Relaxed structures from a DFT study of these cases:
- an O vacancy with added F near the interface of amorphous HfO2 on amorphous In3GaZn2O8
- an O vacancy near the interface of amorphous HfO2 on amorphous In3GaZn2O8

They can include metastable forms and reference structures, such as a clean host or a free molecule. Learned potentials proposed many of the starting structures, and made any amorphous part.

A periodic cell (FGa10Hf40In30O159Zn20, charge +1), relaxed in HSE06:
260
Lattice="11 0 0 0 11 0 0 0 26.6804" pbc="T T T"
O 4.34 5.791 0.335
In 1.717 9.252 0.27
O 5.044 0.042 0.539
O 3.474 8.294 0.728
Ga 0.833 4.084 0.761
O 10.515 5.406 0.935
In 9.645 1.83 0.954
Zn 5.055 1.899 1.107
O 0.405 7.799 1.131
O 7.031 5.319 1.435
Zn 6.903 7.406 1.425
O 7.434 9.674 1.471
O 8.857 7.361 1.575
In 9.61 9.401 1.799
In 1.903 0.956 1.928
O 0.595 2.598 1.918
O 0.695 10.228 1.907
O 1.939 5.068 1.986
In 4.852 9.525 1.957
In 3.66 6.535 2.115
Zn 7.212 0.429 2.269
O 3.553 2.174 2.436
Zn 5.924 4.14 2.428
In 8.893 5.286 2.363
Ga 0.73 6.466 2.407
O 9.233 0.421 2.48
O 6.433 2.293 2.521
O 9.17 3.225 2.79
O 5.381 7.636 2.769
O 3.113 10.425 2.921
Zn 3.019 3.831 3.294
O 2.115 7.364 3.278
O 4.607 5.045 3.454
O 5.773 10.713 3.543
O 10.494 5.983 3.673
In 1.53 9.261 3.681
Zn 4.222 0.862 3.825
O 10.249 9.108 3.903
Zn 7.753 2.45 3.968
In 10.998 3.38 4
O 0.65 1.313 4.312
O 7.899 5.638 4.262
In 9.938 0.139 4.505
In 5.768 6.577 4.661
In 9.235 7.398 4.694
O 1.841 4 4.79
O 8 0.68 4.94
O 7.274 8.092 4.903
In 6.623 9.938 5.308
O 3.473 1.352 5.485
O 7.074 3.102 5.695
O 9.809 3.707 5.657
O 3.828 6.908 5.682
O 1.843 9.311 5.733
Ga 8.092 4.666 5.872
In 1.53 1.142 6.234
In 2.591 5.28 6.235
O 4.729 9.727 6.31
O 6.312 5.511 6.365
O 10.642 0.037 6.518
Ga 3.347 8.48 6.496
O 9.891 7.912 6.598
Ga 4.258 0.431 6.877
In 7.618 1.408 6.93
Zn 5.501 3.595 6.871
Zn 0.307 9.179 6.938
O 7.426 10.347 7.206
O 5.569 1.577 7.411
O 3.824 4.257 7.498
O 8.812 5.316 7.488
O 1.005 5.548 7.516
In 10.58 3.973 7.646
O 2.752 0.322 7.898
O 0.842 2.249 7.915
Ga 9.107 7.055 7.979
O 9.06 2.291 8.063
Zn 6.333 6.044 8.175
O 2.84 8.115 8.239
In 10.326 0.598 8.545
O 6.328 4.071 8.839
O 7.496 7.539 8.788
O 0.546 9.802 8.817
Zn 1.512 6.733 8.983
In 7.041 9.669 9.099
Zn 5.418 1.294 9.415
Zn 2.13 1.913 9.354
O 10.291 7.071 9.426
In 4.28 4.436 9.545
In 2.724 9.811 9.489
O 4.998 10.363 9.599
O 7.293 1.15 9.717
In 8.011 3.293 9.713
O 9.078 9.966 9.748
O 10.04 4.161 9.768
O 5.205 6.395 9.822
O 3.985 2.429 9.896
O 2.629 5.614 10.25
Ga 10.632 8.887 10.191
O 10.422 1.157 10.518
O 2.314 0.42 10.737
Ga 9.809 5.776 10.714
O 1.343 8.015 10.678
In 6.887 7.01 10.981
In 3.719 7.15 11.148
In 8.537 0.54 11.25
O 1.63 2.925 11.182
O 8.032 5.32 11.158
O 6.658 9.043 11.162
F 9.051 7.653 11.498
In 10.602 2.977 11.606
O 3.57 9.12 11.552
Ga 5.17 10.094 11.575
O 8.494 2.702 11.729
Zn 0.773 0.358 11.861
In 3.563 1.887 11.927
O 10.78 9.631 12.039
O 4.027 4.037 12.113
In 2.014 4.738 12.107
O 10.853 5.232 12.142
O 5.426 0.864 12.226
O 5.375 6.73 12.555
In 1.329 8.299 12.769
Zn 8.032 4.198 12.895
O 8.07 10.707 13.04
O 2.571 6.561 13.139
O 10.802 1.467 13.158
In 9.154 8.886 13.236
Ga 4.946 5.071 13.282
O 2.595 0.979 13.55
O 5.21 9.844 13.671
O 6.384 4.094 13.797
O 10.682 7.498 13.834
O 1.183 3.901 13.929
Zn 5.87 8.034 13.996
O 7.738 7.744 14.096
Hf 6.343 0.422 14.237
Zn 3.372 10.353 14.34
O 9.197 4.561 14.398
Hf 10.952 5.571 14.36
O 2.24 8.752 14.615
Zn 9.775 0.743 14.749
Hf 1.183 2.004 14.694
O 4.299 5.294 15.01
O 5.192 1.926 15.095
O 8.058 0.426 15.409
Hf 3.117 6.999 15.351
O 0.477 10.924 15.382
Zn 8.266 6.723 15.591
O 10.441 2.426 15.671
O 4.884 7.971 15.678
Hf 5.813 3.898 15.781
O 1.464 5.901 15.791
O 2.451 2.378 16.225
O 9.992 5.95 16.225
O 5.833 10.765 16.183
O 3.1 10.717 16.286
O 7.478 2.803 16.376
Hf 9.249 3.862 16.438
O 6.939 5.454 16.388
Hf 1.36 9.734 16.704
Hf 4.328 1.21 16.858
O 7.633 7.948 17.07
O 2.441 7.829 17.221
Hf 5.8 8.938 17.212
Hf 7.778 0.928 17.338
O 4.655 3.39 17.341
O 10.775 8.291 17.385
O 0.132 4.126 17.585
Hf 0.634 6.415 17.629
O 9.463 10.702 17.683
Hf 2.012 3.326 17.91
O 9.238 2.101 18.242
O 8.636 4.676 18.206
O 5.936 1.277 18.329
Hf 7.077 6.031 18.36
O 5.304 7.402 18.442
Hf 9.033 8.822 18.36
O 4.489 9.908 18.532
O 7.21 10.036 18.524
O 1.279 10.686 18.48
O 3.354 1.895 18.68
O 2.174 5.197 18.697
O 0.89 2.155 19.123
Hf 10.48 0.587 19.241
O 5.976 4.812 19.325
Hf 10.052 3.701 19.437
Hf 3.645 8.169 19.449
Hf 5.236 3.003 19.459
O 10.692 5.904 19.498
O 8.341 7.202 19.506
O 1.535 7.751 19.766
O 10.019 9.504 20.006
Hf 5.889 10.712 20.041
Hf 2.493 0.7 20.107
O 6.823 2.448 20.516
Hf 1.536 5.804 20.635
O 4.51 1.05 20.732
O 9.828 1.97 20.704
O 8.709 4.522 20.724
O 3.639 6.554 20.662
O 2.717 9.747 20.769
O 5.058 9.035 20.915
O 0.63 0.212 21.008
O 0.483 4.018 21.031
Hf 9.306 6.359 21.145
O 4.304 3.699 21.163
Hf 0.71 9.096 21.204
O 7.314 10.637 21.389
O 2.298 1.948 21.727
O 0.115 7.001 21.877
Hf 7.491 3.499 22
Hf 0.313 2.171 22.086
O 8.051 7.621 22.108
Hf 4.396 5.502 22.248
O 6.415 5.22 22.399
O 2.258 5.65 22.537
Hf 3.898 9.16 22.626
Hf 4.155 2.164 22.667
Hf 8.215 9.534 22.674
O 1.964 8.578 22.836
O 10.23 9.415 22.805
O 4.211 0.056 23.133
O 8.867 5.372 23.076
O 6.198 2.371 23.264
O 8.899 2.629 23.28
O 4.792 7.389 23.28
O 4.038 4.06 23.649
O 0.598 0.697 23.724
O 0.427 3.269 23.822
Hf 7.276 6.593 23.807
Hf 1.354 6.876 23.829
O 7.29 8.652 24.273
O 8.622 10.921 24.258
O 3.212 1.842 24.574
Hf 9.719 4.23 24.558
Hf 7.541 1.712 24.678
Hf 10.521 10.263 24.694
O 10.942 5.924 24.918
O 3.753 9.221 24.858
O 6.143 0.206 24.951
O 5.765 5.823 25.009
O 2.816 6.32 25.05
O 0.596 8.52 25.249
Hf 4.135 0.137 25.278
Hf 1.171 1.921 25.261
O 8.038 3.518 25.485
O 8.429 6.25 25.486
Hf 3.849 4.354 25.616
Hf 4.496 7.408 25.598
Hf 7.308 9.903 26.078
O 10.854 0.588 26.196
O 10.595 3.14 26.213
O 9.308 9.161 26.222
O 2.164 3.526 26.289
Zn 6.768 4.702 26.309
O 5.27 3.211 26.417
Hf 10.036 7.123 26.369
O 2.38 0.305 26.513
O 7.956 0.976 26.639
O 6.044 8.323 26.565

A periodic cell (FGa10Hf40In30O159Zn20, charge +1), relaxed in HSE06:
260
Lattice="11 0 0 0 11 0 0 0 26.6804" pbc="T T T"
O 4.348 5.789 0.338
In 1.724 9.252 0.273
O 5.051 0.041 0.534
O 3.485 8.295 0.726
Ga 0.84 4.085 0.759
O 10.524 5.409 0.934
In 9.653 1.831 0.953
Zn 5.072 1.899 1.108
O 0.408 7.803 1.13
O 7.042 5.317 1.434
Zn 6.91 7.406 1.426
O 7.441 9.681 1.47
O 8.863 7.364 1.569
In 9.619 9.404 1.799
In 1.916 0.96 1.925
O 0.604 2.598 1.913
O 0.706 10.232 1.907
O 1.949 5.067 1.986
In 4.863 9.528 1.96
In 3.674 6.535 2.122
Zn 7.226 0.429 2.286
O 3.567 2.178 2.437
Zn 5.938 4.144 2.438
In 8.904 5.292 2.365
Ga 0.741 6.469 2.405
O 9.245 0.424 2.48
O 6.452 2.298 2.515
O 9.187 3.233 2.794
O 5.394 7.639 2.771
O 3.124 10.428 2.92
Zn 3.032 3.833 3.303
O 2.126 7.37 3.271
O 4.622 5.048 3.461
O 5.783 10.719 3.545
O 10.506 5.989 3.672
In 1.541 9.266 3.684
Zn 4.227 0.864 3.832
O 10.261 9.114 3.9
Zn 7.771 2.46 3.967
In 0.013 3.392 4.008
O 0.661 1.325 4.317
O 7.912 5.646 4.264
In 9.956 0.142 4.512
In 5.787 6.583 4.675
In 9.253 7.405 4.702
O 1.858 4.012 4.799
O 8.016 0.689 4.934
O 7.292 8.102 4.901
In 6.639 9.946 5.311
O 3.483 1.365 5.489
O 7.097 3.114 5.693
O 9.829 3.716 5.67
O 3.845 6.916 5.676
O 1.859 9.318 5.732
Ga 8.114 4.679 5.878
In 1.538 1.16 6.242
In 2.616 5.285 6.252
O 4.745 9.744 6.304
O 6.342 5.527 6.385
O 10.659 0.046 6.528
Ga 3.369 8.491 6.489
O 9.926 7.923 6.596
Ga 4.271 0.444 6.88
In 7.645 1.419 6.924
Zn 5.532 3.608 6.872
Zn 0.337 9.193 6.96
O 7.45 10.358 7.203
O 5.594 1.582 7.408
O 3.862 4.269 7.509
O 8.836 5.338 7.487
O 1.033 5.557 7.534
In 10.599 3.988 7.662
O 2.761 0.335 7.899
O 0.858 2.263 7.93
Ga 9.151 7.075 7.985
O 9.082 2.283 8.078
Zn 6.431 6.045 8.208
O 2.872 8.133 8.229
In 10.341 0.587 8.57
O 6.386 4.055 8.833
O 7.552 7.571 8.807
O 0.551 9.799 8.845
Zn 1.545 6.765 8.988
In 7.056 9.697 9.099
Zn 2.174 1.921 9.342
Zn 5.447 1.299 9.411
O 10.31 7.071 9.437
In 2.719 9.815 9.491
In 4.363 4.453 9.55
O 4.992 10.378 9.598
O 7.316 1.116 9.747
In 8.044 3.264 9.736
O 10.053 4.179 9.777
O 9.099 9.972 9.763
O 4.022 2.448 9.885
O 5.343 6.386 9.877
O 2.73 5.674 10.218
Ga 10.619 8.877 10.254
O 10.442 1.148 10.547
O 2.355 0.443 10.744
O 1.347 8.01 10.652
Ga 9.839 5.807 10.751
In 7.04 7.089 11.048
O 1.672 2.952 11.191
O 8.083 5.335 11.218
In 3.874 7.162 11.155
O 6.679 9.103 11.152
In 8.556 0.482 11.291
O 3.573 9.118 11.542
In 10.629 2.981 11.574
F 9.165 7.687 11.584
Ga 5.173 10.116 11.572
O 8.527 2.681 11.735
Zn 0.812 0.368 11.872
In 3.6 1.917 11.912
In 2.07 4.804 12.024
O 4.089 4.075 12.085
O 10.91 5.203 12.138
O 10.86 9.655 12.074
O 5.443 0.883 12.24
O 5.506 6.758 12.601
In 1.434 8.315 12.713
Zn 8.071 4.164 12.913
O 2.696 6.58 13.104
O 8.154 10.776 13.145
O 10.886 1.503 13.202
Ga 5.012 5.09 13.275
O 2.634 1.016 13.565
O 5.229 9.831 13.626
In 9.489 9.079 13.672
O 6.428 4.094 13.823
O 10.839 7.434 13.804
O 1.326 4.002 13.901
Zn 6.008 8.078 14.027
Hf 6.345 0.42 14.24
O 7.898 7.89 14.193
Zn 3.414 10.35 14.347
O 9.305 4.408 14.397
Hf 10.983 5.565 14.354
Hf 1.289 2.196 14.592
O 2.29 8.755 14.584
Zn 9.771 0.754 14.773
O 4.311 5.266 14.991
O 5.211 1.934 15.115
O 10.83 10.108 15.169
Hf 3.136 6.976 15.293
O 7.995 0.481 15.489
Zn 8.269 6.734 15.635
O 10.601 2.293 15.725
O 4.895 7.939 15.656
Hf 5.814 3.9 15.797
O 1.49 5.87 15.788
O 5.659 10.694 16.109
O 2.489 2.461 16.195
O 9.997 5.916 16.195
O 2.83 10.832 16.2
O 7.505 2.848 16.411
Hf 9.326 3.797 16.443
O 6.898 5.491 16.384
Hf 1.214 9.6 16.615
Hf 4.254 1.185 16.818
O 2.331 7.858 17.145
O 7.605 7.932 17.116
Hf 5.771 8.92 17.208
Hf 7.77 0.976 17.389
O 4.636 3.392 17.355
O 10.697 8.218 17.454
O 0.159 4.124 17.581
Hf 0.62 6.384 17.622
O 9.411 10.705 17.733
Hf 2.042 3.335 17.911
O 9.283 2.133 18.203
O 8.664 4.689 18.165
O 5.9 1.265 18.291
Hf 7.082 6.012 18.358
O 5.253 7.394 18.435
Hf 8.986 8.819 18.407
O 1.187 10.646 18.398
O 4.432 9.915 18.5
O 7.156 10.036 18.512
O 3.34 1.861 18.648
O 2.181 5.203 18.7
O 0.909 2.15 19.123
Hf 10.489 0.578 19.222
O 5.987 4.786 19.323
Hf 5.222 2.984 19.441
Hf 10.067 3.711 19.444
O 10.695 5.886 19.507
O 8.319 7.184 19.53
Hf 3.638 8.18 19.469
O 1.539 7.748 19.77
O 9.989 9.49 20.044
Hf 5.866 10.713 20.03
Hf 2.474 0.693 20.086
O 6.826 2.408 20.477
Hf 1.542 5.806 20.642
O 4.49 1.055 20.713
O 9.825 1.977 20.689
O 8.696 4.517 20.706
O 3.638 6.553 20.673
O 2.7 9.754 20.766
O 5.036 9.034 20.897
O 0.621 0.204 20.99
O 0.487 4.014 21.036
O 4.307 3.693 21.155
Hf 9.305 6.35 21.157
Hf 0.699 9.089 21.205
O 7.287 10.619 21.38
O 2.291 1.935 21.713
O 0.119 6.996 21.879
Hf 7.48 3.474 21.969
Hf 0.307 2.163 22.08
O 8.05 7.619 22.11
Hf 4.402 5.496 22.25
O 6.422 5.205 22.394
O 2.261 5.644 22.543
Hf 3.894 9.155 22.632
Hf 4.146 2.158 22.659
Hf 8.216 9.533 22.667
O 1.966 8.575 22.837
O 10.233 9.407 22.812
O 4.214 0.052 23.125
O 8.877 5.378 23.068
O 6.194 2.357 23.238
O 8.891 2.63 23.259
O 4.804 7.388 23.274
O 4.041 4.052 23.647
O 0.595 0.695 23.717
O 0.422 3.263 23.814
Hf 7.278 6.591 23.805
Hf 1.358 6.873 23.833
O 8.625 10.925 24.246
O 7.296 8.654 24.269
Hf 9.719 4.23 24.549
O 3.208 1.834 24.564
Hf 7.54 1.712 24.666
Hf 10.521 10.26 24.695
O 6.145 0.207 24.945
O 10.945 5.92 24.918
O 3.76 9.22 24.854
O 5.765 5.82 25.006
O 2.824 6.322 25.05
Hf 4.138 0.138 25.275
Hf 1.171 1.921 25.255
O 0.601 8.518 25.251
O 8.035 3.52 25.468
O 8.434 6.249 25.48
Hf 3.856 4.355 25.615
Hf 4.503 7.408 25.603
Hf 7.312 9.909 26.077
O 10.86 0.589 26.193
O 10.596 3.144 26.209
O 9.311 9.163 26.218
O 2.167 3.527 26.28
Zn 6.772 4.699 26.31
O 5.274 3.204 26.407
Hf 10.039 7.123 26.369
O 2.387 0.304 26.511
O 7.966 0.98 26.625
O 6.056 8.322 26.562

A periodic cell (FGa10Hf40In30O160Zn20, charge -1), relaxed in r2SCAN:
261
Lattice="11 0 0 0 11 0 0 0 26.6804" pbc="T T T"
O 4.349 5.735 0.307
In 1.714 9.242 0.256
O 5.078 10.997 0.487
Ga 0.817 4.07 0.719
O 3.468 8.26 0.702
O 10.46 5.366 0.813
In 9.626 1.815 0.959
Zn 5.104 1.867 1.071
O 0.39 7.768 1.117
O 6.981 5.287 1.391
Zn 6.894 7.374 1.42
O 7.387 9.676 1.482
O 8.839 7.343 1.637
In 9.595 9.403 1.781
In 1.881 0.953 1.94
O 0.588 2.605 1.9
O 1.939 5.069 1.898
In 4.863 9.51 1.949
O 0.687 10.217 1.873
In 3.646 6.507 2.084
In 8.868 5.198 2.261
Zn 7.215 0.404 2.368
O 3.579 2.141 2.38
Ga 0.734 6.438 2.387
O 9.223 0.401 2.481
O 6.442 2.287 2.483
Zn 5.941 4.134 2.505
O 9.151 3.163 2.746
O 5.362 7.606 2.728
O 3.104 10.401 2.897
Zn 3.015 3.784 3.218
O 2.098 7.337 3.276
O 4.571 5.028 3.449
O 10.494 5.802 3.559
O 5.737 10.717 3.553
In 1.506 9.248 3.681
Zn 4.178 0.843 3.839
O 10.239 9.103 3.86
Zn 7.755 2.464 3.959
In 10.971 3.43 4.028
O 7.83 5.563 4.16
O 0.625 1.315 4.327
In 9.924 0.129 4.543
In 9.144 7.318 4.465
O 1.863 3.998 4.69
In 5.724 6.594 4.658
O 7.227 8.112 4.786
O 7.967 0.678 4.912
In 6.598 9.932 5.34
O 3.398 1.346 5.468
O 7.044 3.122 5.636
O 3.801 6.97 5.647
O 9.789 3.729 5.687
O 1.79 9.352 5.735
Ga 8.1 4.689 5.862
In 2.609 5.277 6.141
O 10.012 7.483 6.244
In 1.462 1.133 6.314
O 6.292 5.525 6.33
O 4.692 9.744 6.307
Ga 3.292 8.51 6.52
O 10.609 10.992 6.584
Zn 0.139 9.018 6.744
Zn 5.502 3.633 6.816
Ga 4.219 0.457 6.864
In 7.574 1.451 6.913
O 7.424 10.374 7.214
O 5.532 1.598 7.385
O 3.807 4.21 7.412
O 1.094 5.486 7.445
O 8.693 5.328 7.522
In 10.532 4.092 7.797
O 2.754 0.337 7.937
O 0.777 2.265 7.982
O 8.983 2.346 8.046
Ga 9.362 7.112 7.96
Zn 6.62 5.994 8.161
O 2.769 8.188 8.254
O 10.312 8.677 8.402
In 10.155 0.663 8.594
O 6.313 4.074 8.78
O 7.622 7.565 8.768
Zn 1.414 6.766 8.959
In 7.078 9.646 9.113
O 10.503 6.338 9.252
F 0.722 10.41 9.31
Zn 5.363 1.342 9.396
Zn 2.081 1.953 9.417
In 4.286 4.511 9.437
In 2.804 9.844 9.569
O 5.017 10.391 9.635
O 7.212 1.272 9.79
In 7.935 3.307 9.82
O 5.295 6.43 9.784
O 3.961 2.507 9.887
O 9.926 3.989 9.918
O 8.982 10.189 9.879
O 2.65 5.682 10.235
Ga 10.45 8.86 10.233
O 10.367 1.235 10.586
O 1.244 8.135 10.606
Ga 9.778 5.774 10.802
O 2.444 0.478 10.854
In 7.033 7.047 10.937
In 3.83 7.154 11.116
O 1.618 2.945 11.232
O 7.97 5.24 11.233
O 9.231 7.64 11.226
O 6.657 9.061 11.205
In 8.452 0.615 11.358
O 3.571 9.111 11.592
Ga 5.18 10.123 11.611
In 10.56 2.991 11.708
Zn 0.758 0.382 11.764
O 8.424 2.669 11.938
In 3.595 1.954 11.962
In 2.011 4.787 12.085
O 10.787 9.713 12.108
O 4.024 4.078 12.154
O 10.846 5.192 12.23
O 5.465 0.892 12.28
O 5.416 6.744 12.554
In 1.337 8.349 12.72
Zn 8.016 4.239 12.97
In 9.122 8.755 13.039
O 8.04 10.645 13.118
O 10.859 1.452 13.199
O 2.572 6.604 13.166
Ga 4.962 5.108 13.298
O 2.684 1.052 13.651
O 5.206 9.844 13.685
O 10.72 7.491 13.845
O 6.368 4.109 13.862
O 1.242 3.939 13.991
Zn 5.894 8.041 13.98
O 7.742 7.663 14.054
Hf 6.364 0.425 14.238
Zn 3.374 10.371 14.332
Hf 10.985 5.598 14.392
O 9.184 4.632 14.458
Zn 9.795 0.707 14.708
Hf 1.205 2.043 14.696
O 2.228 8.784 14.652
O 4.293 5.32 15.034
O 5.218 1.95 15.15
Hf 3.136 7.021 15.336
O 8.079 0.528 15.422
O 0.49 10.96 15.43
Zn 8.298 6.705 15.57
O 10.436 2.447 15.677
O 4.908 7.986 15.674
Hf 5.798 3.922 15.817
O 1.496 5.945 15.844
O 5.863 10.76 16.188
O 2.465 2.361 16.264
O 10.017 5.975 16.286
O 3.134 10.702 16.304
O 7.473 2.86 16.446
Hf 9.271 3.876 16.446
O 6.925 5.493 16.406
Hf 1.375 9.746 16.679
Hf 4.33 1.204 16.859
O 7.657 7.969 17.044
Hf 5.824 8.944 17.2
Hf 7.792 0.957 17.342
O 2.528 7.846 17.301
O 4.601 3.45 17.385
O 10.815 8.311 17.386
O 0.166 4.13 17.609
Hf 0.656 6.434 17.665
O 9.485 10.71 17.669
Hf 2.057 3.334 17.929
O 8.643 4.678 18.232
O 5.939 1.294 18.32
O 9.261 2.105 18.257
Hf 9.05 8.832 18.333
Hf 7.086 6.04 18.362
O 5.318 7.404 18.442
O 4.5 9.916 18.535
O 7.233 10.046 18.532
O 1.302 10.679 18.489
O 3.371 1.878 18.695
O 2.202 5.212 18.732
O 0.912 2.151 19.136
Hf 10.499 0.583 19.231
Hf 3.6 8.161 19.347
Hf 5.239 3.014 19.447
Hf 10.069 3.699 19.437
O 5.992 4.83 19.359
O 10.688 5.889 19.516
O 8.358 7.216 19.497
O 1.484 7.736 19.742
O 10.017 9.505 20.002
Hf 5.914 10.716 20.041
Hf 2.51 0.675 20.097
O 6.839 2.456 20.501
Hf 1.534 5.796 20.642
O 4.532 1.055 20.737
O 9.834 1.956 20.71
O 8.733 4.516 20.743
O 3.629 6.611 20.665
O 2.732 9.709 20.735
O 5.112 9.061 20.925
O 0.645 0.193 21.014
O 0.502 4.006 21.043
O 4.274 3.705 21.13
Hf 9.301 6.364 21.144
Hf 0.706 9.087 21.191
O 7.351 10.693 21.387
O 2.305 1.932 21.719
O 0.105 6.994 21.889
Hf 7.497 3.498 21.992
Hf 0.323 2.154 22.08
O 8.03 7.627 22.092
Hf 4.402 5.505 22.208
O 6.413 5.215 22.37
O 2.265 5.649 22.536
Hf 4.155 2.158 22.645
Hf 3.915 9.138 22.581
Hf 8.206 9.542 22.661
O 1.964 8.578 22.824
O 10.221 9.402 22.796
O 4.195 0.037 23.105
O 8.851 5.378 23.092
O 6.193 2.374 23.245
O 8.908 2.62 23.272
O 4.808 7.371 23.272
O 4.033 4.061 23.614
O 0.594 0.673 23.719
O 0.445 3.258 23.809
Hf 7.254 6.606 23.8
Hf 1.351 6.88 23.818
O 8.619 10.932 24.241
O 7.259 8.671 24.257
O 3.21 1.838 24.542
Hf 9.732 4.204 24.536
Hf 7.53 1.714 24.672
Hf 10.498 10.25 24.691
O 3.754 9.202 24.846
O 6.134 0.202 24.903
O 10.918 5.924 24.874
O 5.753 5.789 24.979
O 2.797 6.31 25.049
Hf 4.128 0.124 25.246
O 0.573 8.503 25.238
Hf 1.174 1.883 25.261
O 8.045 3.526 25.479
O 8.384 6.311 25.493
Hf 3.852 4.31 25.584
Hf 4.489 7.38 25.58
Hf 7.261 9.911 26.086
O 10.852 0.55 26.203
O 10.593 3.09 26.178
O 9.271 9.157 26.224
O 5.284 3.123 26.312
O 2.161 3.502 26.261
Zn 6.726 4.665 26.283
Hf 10.025 7.111 26.338
O 2.388 0.306 26.489
O 7.938 0.968 26.616
O 6.044 8.282 26.553
